Relaxed structures from a DFT study of the asymmetric 90° grain boundary (0 0 -1)/(2 -1 0) in D022 Al3Ti

They can include metastable forms and reference structures, such as a clean host or a free molecule. Learned potentials proposed many of the starting structures, and made any amorphous part.

A form of the boundary (108 Al and 36 Ti atoms), relaxed in r2SCAN:
144
Lattice="8.5522 0 0.0091 0 8.5568 -0.0041 -3.8559 -3.138 31.4679" pbc="T T T"
Ti 0.889 1.699 -0.003
Al 0 4.278 0
Ti 2.567 5.135 0.006
Al 5.132 5.991 0.007
Ti 7.697 6.842 0.005
Al 1.71 7.703 0.009
Al 0.002 -0.004 2.132
Al 2.567 0.853 2.135
Al 5.128 1.703 2.124
Al 7.695 2.566 2.119
Al 1.711 3.428 2.128
Al 4.273 4.283 2.141
Al 6.842 5.137 2.141
Al 0.856 5.995 2.148
Al 3.422 6.847 2.147
Al 5.99 7.69 2.14
Al 4.284 -0.006 4.226
Al 0.856 1.74 4.19
Al 5.983 3.411 4.192
Al 2.563 5.139 4.229
Al 7.706 6.835 4.243
Ti 6.877 0.817 4.254
Ti 3.418 2.573 4.272
Ti -0.032 4.32 4.285
Ti 1.728 7.71 4.343
Ti 5.118 5.967 4.362
Al 5.209 1.723 6.212
Al 7.643 2.568 6.239
Al 1.689 3.528 6.235
Al 0.005 0.085 6.313
Al 2.612 0.977 6.314
Al 6.025 7.697 6.277
Al 6.868 5.009 6.433
Al 0.865 5.998 6.429
Al 3.394 6.77 6.409
Al 4.242 4.127 6.516
Al 4.502 0.193 8.165
Al 0.729 2.136 8.171
Ti 1.752 -0.597 8.278
Ti 5.219 5.972 8.262
Al -0.855 7.013 8.355
Ti 5.791 2.854 8.712
Ti 2.485 4.814 8.695
Al 3.15 2.192 9.406
Al -1.021 4.719 9.625
Al -0.845 0.669 9.785
Al 3.474 6.976 10.067
Al 0.772 6.719 10.516
Al 4.873 4.721 10.567
Al 5.097 0.655 10.65
Ti 0.704 2.732 10.692
Ti 6.613 6.958 11.267
Al 2.301 0.52 11.389
Al 6.661 2.756 11.41
Al 2.346 4.792 11.545
Ti 4.043 2.675 12.216
Al -0.199 0.554 12.314
Al -0.24 4.865 12.299
Al 4.146 7.001 12.484
Al 5.771 4.84 13.129
Al 5.805 0.585 13.201
Al 1.508 2.695 13.197
Ti 1.521 6.97 13.182
Al -1.072 6.973 13.945
Al 3.224 0.568 14.01
Ti -1.063 2.702 14.023
Al 3.229 4.838 14.058
Al 0.648 0.555 14.866
Al 4.921 2.705 14.859
Al 0.649 4.837 14.875
Ti 4.956 6.984 14.947
Ti 2.365 2.702 15.735
Al -1.914 4.837 15.705
Al 2.365 6.98 15.731
Al -1.909 0.567 15.756
Ti -0.226 -1.581 16.524
Al 4.081 0.567 16.595
Al -0.191 2.698 16.611
Al 4.082 4.849 16.604
Al 1.5 0.565 17.412
Ti 5.792 2.702 17.448
Al 5.801 -1.57 17.525
Al 1.506 4.836 17.46
Ti 3.208 -1.566 18.289
Al -1.041 0.564 18.341
Al 3.222 2.709 18.273
Al -1.075 4.819 18.27
Al 0.583 -1.597 18.987
Al 4.969 0.539 19.172
Al 4.928 4.85 19.156
Ti 0.687 2.729 19.254
Al 2.384 0.612 19.926
Al -1.931 2.648 20.06
Al 2.429 4.884 20.082
Ti -1.883 -1.555 20.204
Ti 4.026 2.672 20.779
Al -0.368 4.749 20.82
Al -0.144 0.683 20.904
Al 3.957 -1.316 20.955
Al 1.256 -1.572 21.403
Al 5.574 4.734 21.685
Al 5.751 0.685 21.846
Al 1.58 3.212 22.064
Ti 2.244 0.589 22.775
Ti -1.062 2.55 22.758
Al 5.585 -1.609 23.115
Ti -0.489 -0.568 23.208
Ti 2.977 6 23.192
Al 4 3.268 23.299
Al 0.227 5.21 23.305
Al 3.864 -0.594 25.041
Al -2.138 0.394 25.038
Al 0.488 1.276 24.954
Al 1.336 -1.367 25.062
Al -1.295 -2.294 25.194
Al 3.04 1.875 25.235
Al -2.913 2.836 25.232
Al 2.117 4.427 25.157
Al 4.725 5.318 25.157
Al -0.48 3.681 25.258
Ti 3.002 -2.307 27.127
Ti -0.389 -0.563 27.108
Al -2.976 -1.431 27.228
Al 2.166 0.264 27.242
Ti 4.762 1.084 27.186
Ti 1.312 2.831 27.199
Ti -2.147 4.587 27.217
Al 0.445 5.409 27.244
Al -1.254 1.993 27.279
Al 3.874 3.663 27.28
Al -1.26 -2.287 29.331
Al 1.307 -1.443 29.323
Al 3.874 -0.591 29.322
Al -2.113 0.267 29.33
Al 0.457 1.121 29.329
Al 3.019 1.976 29.343
Al -0.398 3.701 29.347
Al 2.163 4.55 29.336
Al 4.727 5.408 29.339
Al -2.965 2.837 29.351
Ti 0.42 -3.138 31.468
Al 3.02 -2.3 31.462
Al -0.402 -0.588 31.463
Ti 2.162 0.269 31.465

A form of the boundary (111 Al and 37 Ti atoms), relaxed in r2SCAN:
148
Lattice="8.5522 0 -0.0056 0 8.5568 -0.0008 2.0715 -3.9486 32.1841" pbc="T T T"
Al 4.276 0 0
Ti 6.819 0.847 0
Ti 3.394 2.552 -0.003
Al 5.966 3.419 -0.006
Ti 0 4.278 0
Al 2.565 5.134 0.007
Ti 5.138 6.002 0.004
Al 7.706 6.846 0.005
Ti 1.712 7.706 0.001
Al 8.563 -0.002 2.148
Al 2.554 0.854 2.122
Al 5.123 1.704 2.117
Al 7.703 2.562 2.131
Al 1.692 3.422 2.132
Al 4.273 4.287 2.102
Al 6.855 5.133 2.132
Al 0.845 5.993 2.148
Al 3.419 6.865 2.14
Al 6.001 7.702 2.14
Al 3.388 2.549 4.148
Al 6.851 0.831 4.223
Ti 6.007 3.377 4.183
Ti 2.538 5.182 4.218
Al 5.177 6.009 4.189
Ti 0.828 1.724 4.343
Al 8.499 4.269 4.31
Ti 7.69 6.841 4.331
Al 1.7 7.736 4.281
Ti 4.293 0.009 4.433
Al 4.331 4.302 5.868
Al 0.829 5.878 6.213
Al 2.505 0.933 6.306
Al 5.368 1.841 6.332
Al 8.473 0.049 6.432
Al 1.798 3.49 6.381
Al 3.358 6.727 6.489
Al 6.038 7.469 6.458
Ti 6.745 4.47 6.908
Al 8.315 2.368 7.9
Ti 4.193 0.155 8.1
Al 3.956 4.366 8.24
Al 8.127 6.559 8.226
Al 1.498 0.121 8.696
Al 5.712 2.324 8.878
Ti 1.317 4.507 8.854
Al 5.625 6.509 8.884
Ti 7.409 0.183 9.545
Al 3.109 2.268 9.646
Al 3.11 6.583 9.607
Al 7.359 4.379 9.668
Al 9.132 2.29 10.478
Al 4.907 0.157 10.598
Ti 4.864 4.43 10.632
Al 9.165 6.585 10.594
Ti 2.306 0.163 11.33
Al 6.589 2.289 11.416
Al 2.288 4.425 11.397
Al 6.593 6.58 11.394
Al 8.291 0.167 12.205
Al 4.008 2.292 12.243
Ti 8.288 4.436 12.238
Al 4.013 6.578 12.235
Ti 5.74 0.159 13.122
Al 1.439 2.299 13.082
Al 5.734 4.443 13.136
Al 1.457 6.583 13.115
Al 3.159 0.164 13.938
Al 7.447 2.297 13.966
Ti 3.16 4.44 13.95
Al 7.444 6.587 13.952
Ti 9.146 0.163 14.795
Al 4.871 2.3 14.808
Al 9.151 4.437 14.815
Al 4.87 6.584 14.808
Al 6.587 0.163 15.674
Al 2.303 2.302 15.651
Ti 6.591 4.441 15.674
Al 2.309 6.582 15.666
Al 8.294 -1.976 16.519
Ti 4.011 0.164 16.511
Al 8.299 2.303 16.534
Al 4.016 4.442 16.511
Al 5.733 -1.979 17.377
Al 1.451 0.168 17.37
Al 5.732 2.306 17.377
Ti 1.456 4.442 17.39
Al 3.159 -1.982 18.233
Ti 7.443 0.165 18.235
Al 3.156 2.308 18.219
Al 7.444 4.441 18.247
Al 4.868 0.162 19.049
Al 9.145 -1.978 19.07
Al 9.164 2.306 19.103
Ti 4.863 4.447 19.063
Al 6.59 -1.973 19.95
Ti 2.315 0.169 19.947
Al 6.594 2.313 19.942
Al 2.312 4.438 19.98
Al 4.009 -1.975 20.791
Al 8.315 0.18 20.788
Al 4.014 2.316 20.769
Ti 8.296 4.442 20.855
Al 1.438 -1.98 21.591
Ti 5.739 0.175 21.553
Al 5.695 4.448 21.587
Al 1.471 2.315 21.707
Al 3.244 0.226 22.517
Al 7.494 2.337 22.539
Al 7.493 -1.978 22.578
Ti 3.194 4.422 22.64
Al 4.978 -1.904 23.301
Ti 9.286 0.098 23.331
Al 4.89 2.281 23.307
Al 9.105 4.484 23.489
Al 6.647 0.239 23.945
Al 2.476 -1.954 23.959
Ti 6.41 4.45 24.085
Al 2.287 2.238 24.285
Ti 3.857 0.135 25.277
Al 4.565 -2.864 25.727
Al 7.244 -2.122 25.696
Al 8.804 1.115 25.804
Al 2.13 4.556 25.753
Al 5.235 2.764 25.853
Al 8.098 3.672 25.879
Al 9.773 -1.273 25.972
Al 6.271 0.303 26.317
Ti 9.775 2.881 27.842
Ti 6.309 4.596 27.752
Al 8.903 -3.131 27.904
Ti 2.913 -2.236 27.854
Al 2.104 0.336 27.875
Al 5.426 -1.404 27.996
Ti 8.065 -0.577 27.967
Ti 4.596 1.228 28.002
Al 7.215 2.056 28.037
Al 3.752 3.774 27.962
Al 4.602 -3.097 30.045
Al 7.184 -2.26 30.045
Al 9.757 -1.388 30.037
Al 2.04 4.607 30.037
Al 3.748 -0.528 30.054
Al 6.33 0.318 30.083
Al 8.911 1.183 30.053
Al 2.9 2.043 30.055
Al 5.48 2.901 30.068
Al 8.049 3.751 30.063
Al 2.897 -2.24 32.18

A form of the boundary (102 Al and 34 Ti atoms), relaxed in r2SCAN:
136
Lattice="8.5522 0 -0.0002 0 8.5568 0.0107 -0.872 4.1492 29.6779" pbc="T T T"
Al 2.131 2.142 0.002
Al 1.269 0.444 2.113
Al 6.418 2.145 2.102
Al 2.982 3.84 2.129
Ti 5.554 4.713 2.125
Al 8.137 5.549 2.106
Al 4.71 7.285 2.108
Ti 7.275 8.116 2.144
Ti 3.841 1.296 2.155
Ti 0.427 2.986 2.151
Ti 2.15 6.424 2.153
Al 7.303 3.787 4.231
Al 3.832 5.521 4.154
Al 6.476 6.392 4.178
Al 0.407 7.281 4.236
Al 2.96 8.232 4.152
Al 5.591 9.012 4.182
Al 8.174 1.274 4.327
Al 4.675 2.931 4.268
Al 1.23 4.684 4.28
Al 2.139 2.176 4.384
Al 5.566 4.714 5.989
Al 2.235 6.522 5.975
Al 7.15 8.035 6.233
Ti 6.426 2.129 6.388
Ti 8.151 5.557 6.502
Al 4.206 8.656 6.46
Al 0.361 3.005 6.561
Ti 2.911 4.064 6.587
Ti 1.275 8.917 6.613
Al 4.377 6.304 7.745
Al 4.282 2.193 7.868
Al 1.663 6.345 8.415
Ti 6.057 4.204 8.484
Al 6.001 8.71 8.499
Al 1.802 2.178 8.566
Al 7.698 2.113 9.106
Al 7.582 6.44 9.139
Al 3.401 4.277 9.335
Ti 3.394 8.492 9.259
Al 0.769 8.533 9.947
Ti 0.78 4.265 10.019
Al 5.134 6.36 10.236
Al 5.171 2.098 10.29
Al 2.574 2.106 11.038
Al 6.848 4.242 11.017
Al 2.533 6.378 10.967
Ti 6.829 8.505 11.022
Al -0.028 2.085 11.771
Al -0.033 6.385 11.771
Ti 4.274 4.231 11.896
Al 4.265 8.499 11.859
Ti 1.682 8.515 12.63
Al 1.676 4.246 12.655
Al 6.005 2.091 12.775
Al 5.993 6.366 12.752
Al 3.417 2.093 13.563
Ti 7.686 4.234 13.567
Al 3.411 6.369 13.552
Al 7.691 8.505 13.553
Al 0.826 2.098 14.359
Al 0.83 6.37 14.361
Ti 5.127 8.508 14.434
Al 5.137 4.238 14.451
Ti 2.553 4.235 15.239
Al 2.543 8.505 15.221
Al 6.85 6.373 15.311
Al 6.854 10.645 15.313
Al -0.012 4.238 16.12
Al 4.268 6.374 16.12
Ti -0.007 8.509 16.106
Al 4.263 10.65 16.109
Al 1.686 6.377 16.92
Al 1.674 10.652 16.898
Ti 5.997 4.228 17.043
Al 6.003 8.497 17.017
Al 3.414 4.244 17.814
Ti 3.405 8.512 17.777
Al 7.712 6.358 17.901
Al 7.708 10.658 17.902
Al 5.106 10.637 18.634
Ti 0.85 4.238 18.651
Al 5.147 6.365 18.706
Al 0.832 8.501 18.655
Al 2.546 6.383 19.436
Al 2.509 10.645 19.383
Al 6.911 4.21 19.725
Ti 6.9 8.478 19.653
Al 4.279 8.466 20.338
Ti 4.285 4.251 20.413
Al 0.097 6.303 20.534
Al -0.018 10.63 20.567
Al 5.877 10.565 21.106
Al 1.678 4.033 21.174
Ti 1.623 8.539 21.188
Al 6.016 6.398 21.257
Al 3.397 10.55 21.805
Al 3.302 6.439 21.928
Ti 6.405 3.826 23.059
Ti 4.768 8.679 23.086
Al 7.319 9.738 23.112
Al 3.473 4.087 23.212
Ti -0.472 7.186 23.171
Ti 1.254 10.614 23.285
Al 0.53 4.708 23.44
Al 5.445 6.221 23.698
Al 2.113 8.029 23.684
Al 5.541 10.567 25.289
Al -0.495 11.469 25.346
Al 7.272 5.462 25.437
Al 6.45 8.059 25.393
Al 0.376 8.956 25.441
Al 3.005 9.812 25.405
Al 2.088 3.731 25.49
Al 4.72 4.511 25.521
Al 1.204 6.351 25.495
Al 3.848 7.222 25.519
Ti 0.404 4.627 27.529
Ti 5.529 6.319 27.52
Ti 2.125 8.03 27.547
Al 4.698 8.903 27.543
Ti 7.253 9.757 27.521
Ti 3.838 11.447 27.518
Al 2.969 5.458 27.565
Al -0.458 7.194 27.566
Al 1.261 10.598 27.57
Al 6.411 12.299 27.56
Al 4.689 4.612 29.669
Al 7.248 5.472 29.669
Al 3.826 7.149 29.677
Al 6.393 8.043 29.672
Al 0.414 8.849 29.679
Al 2.981 9.743 29.674
Al 5.549 10.601 29.671
Al -0.44 11.42 29.682
Al 2.119 12.28 29.681

A form of the boundary (102 Al and 34 Ti atoms), relaxed in r2SCAN:
136
Lattice="8.5522 0 -0.0058 0 8.5568 0.0029 1.2968 0.1339 29.7473" pbc="T T T"
Ti 4.276 0 0
Al 6.819 0.865 0.001
Al 3.398 2.576 -0.003
Ti 5.983 3.422 0.001
Al 0 4.278 0
Ti 2.549 5.145 0
Al 5.134 5.991 0.004
Ti 7.697 6.847 0.005
Al 1.712 7.701 0
Al 2.566 0.849 2.139
Al 5.124 1.702 2.128
Al 7.693 2.567 2.12
Al 1.706 3.424 2.127
Al 4.273 4.282 2.138
Al 6.839 5.138 2.137
Al 0.856 5.998 2.136
Al 3.428 6.848 2.144
Al 5.991 7.695 2.143
Al 8.556 8.559 2.137
Al 0.858 1.726 4.211
Al 5.968 3.411 4.199
Ti 8.509 4.296 4.249
Al 2.569 5.147 4.21
Al 7.719 6.844 4.243
Al 4.289 8.538 4.235
Ti 6.88 0.824 4.299
Ti 3.404 2.576 4.286
Ti 1.747 7.725 4.3
Ti 5.131 5.964 4.356
Al 5.139 1.7 6.178
Al 1.661 3.519 6.22
Al 7.645 2.576 6.253
Al 0.923 6.003 6.284
Al 6.055 7.688 6.302
Al 8.582 0.061 6.41
Al 2.582 0.946 6.352
Al 6.924 5.071 6.372
Al 4.203 4.202 6.493
Al 3.376 6.8 6.483
Al 4.442 0.133 8.148
Al 0.753 2.218 8.24
Ti 5.309 6.005 8.297
Al 7.978 6.594 8.298
Al 5.798 2.462 8.651
Ti 2.158 4.796 8.651
Ti 1.7 8.206 8.662
Al 7.521 0.328 9.593
Ti 7.571 4.292 9.645
Al 3.15 2.162 9.654
Al 3.382 6.595 10.04
Al 4.84 4.325 10.435
Al 0.722 6.407 10.595
Ti 4.926 0.137 10.673
Al 0.647 2.244 10.783
Al 6.549 6.479 11.117
Al 2.334 0.113 11.45
Al 6.596 2.246 11.403
Ti 2.344 4.343 11.515
Al 4.037 2.223 12.275
Al 8.305 4.411 12.28
Ti 8.312 8.605 12.273
Al 4.116 6.494 12.455
Ti 5.746 4.348 13.112
Al 5.772 0.078 13.163
Al 1.495 6.505 13.185
Al 1.523 2.206 13.258
Al 7.43 6.495 13.918
Ti 3.207 0.081 14.046
Al 7.479 2.221 13.983
Al 3.212 4.354 14.062
Al 4.902 2.215 14.815
Al 9.19 0.072 14.868
Ti 9.19 4.35 14.868
Al 4.927 6.486 14.933
Al 6.617 4.347 15.687
Ti 6.622 8.62 15.702
Al 2.399 2.206 15.83
Al 2.35 6.48 15.765
Al 8.306 6.494 16.49
Al 8.333 2.196 16.563
Ti 4.083 4.353 16.636
Al 4.057 8.623 16.585
Al 5.713 2.206 17.293
Ti 1.517 0.096 17.475
Al 1.524 4.29 17.469
Al 5.792 6.478 17.473
Ti 7.484 4.358 18.233
Al 3.232 6.455 18.345
Al 7.495 8.588 18.299
Al 3.279 2.222 18.631
Al 9.182 6.457 18.965
Ti 4.902 8.564 19.075
Al 9.107 2.294 19.153
Al 4.989 4.376 19.313
Al 6.447 2.106 19.708
Ti 2.258 4.409 20.103
Al 6.678 6.539 20.094
Al 2.308 8.373 20.155
Ti 8.129 0.495 21.086
Ti 7.67 3.905 21.097
Al 4.031 6.239 21.097
Al 1.851 2.107 21.45
Ti 4.519 2.696 21.451
Al 9.076 6.483 21.508
Al 5.387 8.568 21.6
Al 6.453 1.901 23.265
Al 5.626 4.499 23.255
Al 1.246 8.639 23.338
Al 3.774 1.013 23.446
Al 2.905 3.63 23.376
Al 7.247 7.755 23.396
Al 8.905 2.697 23.464
Al 8.168 5.181 23.528
Al 2.184 6.125 23.495
Al 4.69 7.001 23.57
Ti 8.082 0.976 25.448
Ti 4.698 2.737 25.392
Ti 2.948 7.877 25.449
Al 5.54 0.163 25.514
Al 2.109 1.857 25.505
Al 7.26 3.554 25.538
Ti 1.319 4.405 25.499
Al 3.86 5.29 25.549
Ti 6.425 6.125 25.462
Al 8.971 6.975 25.537
Al 1.273 0.142 27.611
Al 3.838 1.006 27.606
Al 6.401 1.853 27.604
Al 8.973 2.703 27.612
Al 2.99 3.563 27.611
Al 5.556 4.419 27.61
Al 8.122 5.277 27.621
Al 2.136 6.134 27.628
Al 4.705 6.998 27.62
Al 7.262 7.852 27.609
Ti 2.131 1.854 29.743
